Relaxed structures: P212121 As2O5(110) on R-3m B(10-11)

1 cell of As2O5(110) on 4 of B(10-11), with [001] along [10-1-2]; the film is strained by +1.7% and +1.4% in the plane and −0.6% along its normal. The learned potential PET-MAD placed the film on the substrate, for up to three pairs of terminations. DFT then relaxed up to 6 Å on each side of the interface, with the rest of the substrate held and the rest of the film rigid, and the same atoms of each slab alone.

The interface (40 As, 192 B and 100 O atoms), relaxed in r2SCAN+rVV10:
332
Lattice="0 8.805 0 -9.792 0 0 0 0 50.4" pbc="T T F"
B -7.343 1.077 7.32
B -2.447 1.077 7.32
B -9.791 5.48 7.32
B -4.895 5.48 7.32
B -7.342 2.673 7.368
B -2.446 2.673 7.368
B -9.79 7.075 7.368
B -4.894 7.075 7.368
B -8.896 1.88 7.756
B -5.795 1.881 7.757
B -4 1.88 7.756
B -0.899 1.881 7.757
B -8.243 6.283 7.757
B -6.448 6.282 7.756
B -3.347 6.283 7.757
B -1.552 6.282 7.756
B -8.234 0.407 8.615
B -6.456 0.406 8.617
B -3.338 0.407 8.615
B -1.56 0.406 8.617
B -8.904 4.809 8.617
B -5.786 4.809 8.615
B -4.008 4.809 8.617
B -0.89 4.809 8.615
B -8.218 3.313 8.681
B -6.468 3.313 8.683
B -3.322 3.313 8.681
B -1.572 3.313 8.683
B -8.916 7.715 8.683
B -5.77 7.715 8.681
B -4.02 7.715 8.683
B -0.874 7.715 8.681
B -8.785 1.838 9.547
B -5.901 1.838 9.548
B -3.889 1.838 9.547
B -1.005 1.838 9.548
B -8.349 6.241 9.548
B -6.337 6.24 9.547
B -3.453 6.241 9.548
B -1.441 6.24 9.547
B -7.344 0.91 10.032
B -2.448 0.91 10.032
B -4.896 5.313 10.032
B 0 5.313 10.032
B -7.344 2.693 10.118
B -2.448 2.693 10.118
B -4.896 7.095 10.118
B 0 7.095 10.118
B -9.791 2.365 11.154
B -4.895 2.365 11.154
B -4.896 4.169 11.248
B 0 4.169 11.248
B -7.343 6.767 11.154
B -2.447 6.767 11.154
B -7.344 8.572 11.248
B -2.448 8.572 11.248
B -8.349 3.222 11.731
B -6.339 3.222 11.731
B -3.453 3.222 11.731
B -1.443 3.222 11.731
B -8.787 7.624 11.731
B -5.901 7.624 11.731
B -3.891 7.624 11.731
B -1.005 7.624 11.731
B -8.921 1.752 12.577
B -5.767 1.752 12.577
B -4.025 1.752 12.577
B -0.871 1.752 12.577
B -8.215 6.155 12.577
B -6.473 6.155 12.577
B -3.319 6.155 12.577
B -1.577 6.155 12.577
B -8.215 0.247 12.658
B -6.473 0.247 12.658
B -3.319 0.247 12.658
B -1.577 0.247 12.658
B -8.921 4.649 12.658
B -5.767 4.649 12.658
B -4.025 4.649 12.658
B -0.871 4.649 12.658
B -8.349 3.18 13.504
B -6.339 3.18 13.504
B -3.453 3.18 13.504
B -1.443 3.18 13.504
B -8.787 7.582 13.504
B -5.901 7.582 13.504
B -3.891 7.582 13.504
B -1.005 7.582 13.504
B -4.896 2.237 14.006
B 0 2.237 14.006
B -7.344 6.639 14.006
B -2.448 6.639 14.006
B -4.896 4.024 14.098
B 0 4.024 14.098
B -7.344 8.427 14.098
B -2.448 8.427 14.098
B -4.896 1.123 15.244
B 0 1.123 15.244
B -7.344 3.739 15.153
B -2.448 3.739 15.153
B -7.344 5.526 15.244
B -2.448 5.526 15.244
B -4.896 8.141 15.153
B 0 8.141 15.153
B -8.349 0.18 15.746
B -6.339 0.18 15.746
B -3.453 0.18 15.746
B -1.443 0.18 15.746
B -8.787 4.583 15.746
B -5.901 4.583 15.746
B -3.891 4.583 15.746
B -1.005 4.583 15.746
B -8.215 3.114 16.593
B -6.473 3.114 16.593
B -3.319 3.114 16.593
B -1.577 3.114 16.593
B -8.921 7.516 16.593
B -5.767 7.516 16.593
B -4.025 7.516 16.593
B -0.871 7.516 16.593
B -8.921 1.608 16.673
B -5.767 1.608 16.673
B -4.025 1.608 16.673
B -0.871 1.608 16.673
B -8.215 6.01 16.673
B -6.473 6.01 16.673
B -3.319 6.01 16.673
B -1.577 6.01 16.673
B -8.349 0.139 17.52
B -6.339 0.139 17.52
B -3.453 0.139 17.52
B -1.443 0.139 17.52
B -8.787 4.541 17.52
B -5.901 4.541 17.52
B -3.891 4.541 17.52
B -1.005 4.541 17.52
B -7.352 3.59 18.018
B -2.448 3.601 18.013
B -4.889 8.015 18.005
B -0.002 8.008 18.016
B -4.9 0.984 18.131
B -0.012 0.988 18.123
B -7.347 5.386 18.109
B -2.436 5.388 18.117
B -4.858 5.109 19.094
B -7.357 0.682 19.25
B -2.429 0.682 19.194
B -0.012 5.099 19.217
B -4.881 6.903 19.216
B -7.37 2.475 19.256
B -2.433 2.501 19.25
B -9.791 6.919 19.265
B -6.332 5.931 19.62
B -0.981 1.546 19.717
B -8.385 5.95 19.742
B -3.453 5.963 19.743
B -8.768 1.545 19.846
B -5.906 1.491 19.759
B -3.853 1.534 19.78
B -1.431 5.958 19.777
B -5.748 4.47 20.467
B -6.438 2.929 20.613
B -4.028 4.495 20.578
B -5.816 7.34 20.585
B -6.491 0.087 20.731
B -3.296 0.088 20.711
B -1.56 0.108 20.657
B -8.171 2.989 20.728
B -3.287 2.984 20.694
B -1.548 2.986 20.659
B -8.929 4.509 20.711
B -0.854 4.527 20.736
B -8.904 7.385 20.683
B -4.064 7.373 20.7
B -0.861 7.381 20.703
B -8.193 0.137 20.82
B -6.485 5.853 21.356
B -5.751 1.502 21.549
B -0.871 1.546 21.46
B -8.23 5.927 21.493
B -3.39 5.927 21.524
B -1.567 5.957 21.535
B -3.951 1.536 21.552
B -8.895 1.573 21.641
B -4.974 4.991 21.932
B -5.087 6.748 22.026
B -2.377 0.691 22.127
B -2.356 2.414 22.075
B -7.211 2.461 22.112
B -9.73 6.869 22.135
B -9.727 5.149 22.293
B -7.508 0.802 22.562
As -5.935 3.674 23.18
O -5.621 7.459 23.154
O -2.078 2.927 23.389
O -9.622 7.507 23.352
O -2.198 0.258 23.521
O -9.665 4.874 23.682
O -7.526 0.321 23.887
O -4.954 2.536 24.177
As -2.561 5.296 24.273
As -1.591 1.622 24.416
O -6.33 4.894 24.447
As -5.508 6.414 24.478
O -9.69 1.731 24.578
O -3.852 6.54 24.563
As -9.706 6.523 24.879
O -1.608 6.502 25.146
As -8.406 0.721 25.556
O -7.221 2.244 25.628
O -3.392 4.409 25.586
O -5.041 0.295 25.738
As -5.535 1.924 25.681
O -6.43 6.937 25.741
O -9.472 8.132 25.696
O -2.519 1.854 25.784
O -9.225 5.639 26.337
O -7.365 0.049 26.882
O -4.787 2.801 26.898
As -2.943 3.373 26.895
O -1.248 3.92 26.963
O -9.32 1.518 27.076
O -4.169 7.138 27.081
As -5.822 8.008 27.055
O -1.688 6.469 27.825
As -0.345 5.165 27.944
O -2.631 2.067 28.063
O -8.675 4.069 28.149
O -6.419 6.642 28.14
O -3.632 4.517 28.162
As -3.319 6.195 28.224
O -5.318 0.271 28.339
As -8.767 2.377 28.434
O -9.244 6.592 28.823
O -7.152 2.083 28.888
As -7.646 6.819 29.29
As -3.253 1.83 29.588
O -0.182 2.172 29.644
O -1.111 4.706 29.584
O -2.855 0.168 29.742
O -7.7 8.476 29.718
As -6.204 0.766 29.801
O -3.872 6.516 29.775
O -4.898 2.1 29.958
O -7.096 5.771 30.503
O -2.506 2.85 30.705
As -0.724 3.464 30.833
O -5.304 8.392 30.829
As -3.595 7.863 31.014
O -8.796 3.923 31.068
O -1.854 7.229 31.116
O -7.041 1.413 31.298
O -9.25 6.451 31.846
O -0.522 2.067 32.035
As -7.94 5.169 32.046
O -6.467 4.074 32.144
O -1.396 4.544 32.142
As -1.094 6.222 32.245
O -4.158 6.541 32.181
O -3.205 0.247 32.306
As -6.493 2.417 32.539
O -4.898 2.083 32.931
O -6.99 6.592 32.866
As -5.392 6.819 33.333
As -0.999 1.83 33.631
O -8.649 4.706 33.627
O -7.72 2.172 33.688
O -0.601 0.168 33.786
As -3.95 0.766 33.844
O -1.618 6.516 33.818
O -5.446 8.476 33.761
O -2.644 2.1 34.001
O -4.842 5.771 34.546
O -0.252 2.85 34.748
As -8.262 3.464 34.876
O -3.05 8.392 34.872
O -6.542 3.923 35.111
As -1.342 7.863 35.057
O -9.393 7.229 35.159
O -4.787 1.413 35.342
O -6.996 6.451 35.889
O -8.06 2.067 36.078
As -5.686 5.169 36.089
O -4.213 4.074 36.187
O -8.935 4.544 36.186
O -1.904 6.541 36.224
O -0.951 0.247 36.349
As -8.632 6.222 36.288
As -4.239 2.417 36.582
O -4.737 6.592 36.909
O -2.644 2.083 36.975
As -3.138 6.819 37.376
O -8.203 0.099 37.74
As -8.531 1.788 37.664
O -6.361 4.709 37.684
O -5.449 2.149 37.759
O -3.193 8.469 37.826
As -1.694 0.724 37.882
O -9.092 6.434 37.886
O -0.384 2.018 38.105
O -2.586 5.75 38.532
O -7.794 2.857 38.732
O -0.839 8.278 38.837
As -6.005 3.457 38.95
As -8.919 7.82 39.055
O -4.276 3.941 39.163
O -7.088 7.316 39.269
O -2.482 1.333 39.489
O -1.717 4.078 39.931
As -3.286 5.153 40.081
O -4.68 6.411 40.11
O -8.588 0.411 40.172
O -5.896 2.164 40.223
O -6.755 4.592 40.212
O -9.359 6.647 40.34
As -6.359 6.241 40.352
As -1.996 2.543 40.558
O -2.402 6.511 40.93
O -0.656 2.147 41.535
O -3.416 2.885 41.571
As -0.815 6.744 41.574
As -9.283 0.752 41.692
O -3.508 4.317 41.723
O -0.949 8.512 41.756
As -6.411 2.077 41.871
O -6.032 0.36 42
O -8.163 2.111 42.021
O -6.751 6.591 41.968
O -0.406 5.853 42.837
O -8.523 8.51 42.9
O -5.798 3.035 42.998
As -6.806 8.009 43.108

The strained slab of P212121 As2O5(110) alone (40 As and 100 O atoms), relaxed in r2SCAN+rVV10:
140
Lattice="0 8.805 0 -9.792 0 0 0 0 33.6" pbc="T T F"
As -5.03 3.763 6.647
O -6.069 7.587 6.739
O -1.667 1.643 6.895
O -3.334 4.307 6.856
O -5.836 4.913 7.741
O -5.105 2.337 7.775
O -3.723 6.682 7.789
As -5.471 6.639 7.877
O -8.328 0.08 8.043
O -1.12 4.288 8.035
As -2.582 5.338 8.084
As -1.255 2.518 8.17
O -1.409 6.729 8.193
O -8.45 7.455 8.198
O -9.45 2.276 8.778
As -0.085 7.117 9.195
As -5.513 1.997 9.394
O -2.499 2.405 9.409
O -5.134 0.346 9.54
O -6.032 6.729 9.511
O -7.19 2.191 9.615
O -3.268 4.973 9.61
As -8.587 0.939 9.669
O -0.357 8.649 9.831
O -9.429 5.879 10.244
O -4.778 3.065 10.47
O -7.607 8.542 10.616
As -2.95 3.561 10.702
As -5.89 8.005 10.789
O -1.232 4.01 10.972
O -4.11 7.373 10.973
O -9.317 1.599 11.175
O -1.724 6.583 11.652
O -2.796 2.164 11.846
As -0.407 5.311 11.874
O -8.673 4.269 11.987
O -3.67 4.64 12.023
O -6.454 6.689 11.97
O -5.491 0.401 12.1
As -3.372 6.332 12.063
As -8.745 2.607 12.382
O -7.167 2.217 12.744
O -9.259 6.726 12.679
As -7.661 6.954 13.146
As -3.268 1.964 13.444
O -1.126 4.84 13.44
O -0.197 2.306 13.5
O -2.87 0.302 13.598
O -3.887 6.651 13.631
O -7.715 8.611 13.574
As -6.219 0.901 13.657
O -4.913 2.234 13.814
O -7.111 5.905 14.359
O -2.521 2.984 14.561
As -0.739 3.598 14.689
O -5.319 8.526 14.685
O -8.811 4.058 14.924
As -3.61 7.997 14.87
O -1.869 7.364 14.972
O -7.056 1.547 15.154
O -9.265 6.586 15.701
O -0.537 2.202 15.891
As -7.955 5.303 15.902
O -6.482 4.209 16
O -1.411 4.678 15.998
O -4.173 6.675 16.037
As -1.109 6.356 16.101
O -3.22 0.381 16.162
As -6.508 2.552 16.395
O -7.005 6.726 16.722
O -4.913 2.217 16.787
As -5.407 6.954 17.189
As -1.014 1.964 17.487
O -7.735 2.306 17.544
O -8.665 4.84 17.483
O -0.616 0.302 17.642
O -5.461 8.611 17.617
As -3.965 0.901 17.7
O -1.633 6.651 17.674
O -2.659 2.234 17.857
O -4.857 5.905 18.402
O -0.267 2.984 18.604
As -8.277 3.598 18.732
O -3.065 8.526 18.728
As -1.357 7.997 18.913
O -6.557 4.058 18.967
O -9.408 7.364 19.015
O -4.802 1.547 19.197
O -7.011 6.586 19.745
O -8.075 2.202 19.934
As -5.701 5.303 19.945
O -4.228 4.209 20.043
O -8.95 4.678 20.042
As -8.647 6.356 20.144
O -1.919 6.675 20.08
O -0.966 0.381 20.205
As -4.254 2.552 20.438
O -2.659 2.217 20.831
O -4.752 6.726 20.765
As -3.153 6.954 21.232
As -8.546 1.923 21.52
O -6.376 4.843 21.54
O -8.218 0.234 21.596
O -5.464 2.283 21.615
As -1.709 0.858 21.738
O -9.107 6.568 21.742
O -3.208 8.604 21.681
O -0.399 2.152 21.961
O -2.601 5.885 22.388
O -7.809 2.991 22.588
O -0.854 8.412 22.693
As -6.02 3.592 22.806
As -8.934 7.954 22.911
O -4.291 4.075 23.019
O -7.103 7.45 23.125
O -2.497 1.467 23.345
O -1.732 4.212 23.787
As -3.301 5.287 23.937
O -8.603 0.545 24.028
O -4.695 6.545 23.966
O -5.911 2.298 24.079
O -6.77 4.726 24.068
As -6.374 6.376 24.208
O -9.374 6.781 24.196
As -2.011 2.677 24.414
O -2.417 6.646 24.786
O -0.671 2.282 25.391
O -3.431 3.02 25.427
As -0.83 6.878 25.43
As -9.298 0.887 25.547
O -3.523 4.452 25.579
O -0.964 8.647 25.612
As -6.426 2.212 25.727
O -6.766 6.725 25.824
O -6.047 0.494 25.856
O -8.178 2.245 25.877
O -0.421 5.987 26.693
O -8.538 8.645 26.756
O -5.813 3.169 26.853
As -6.821 8.143 26.963
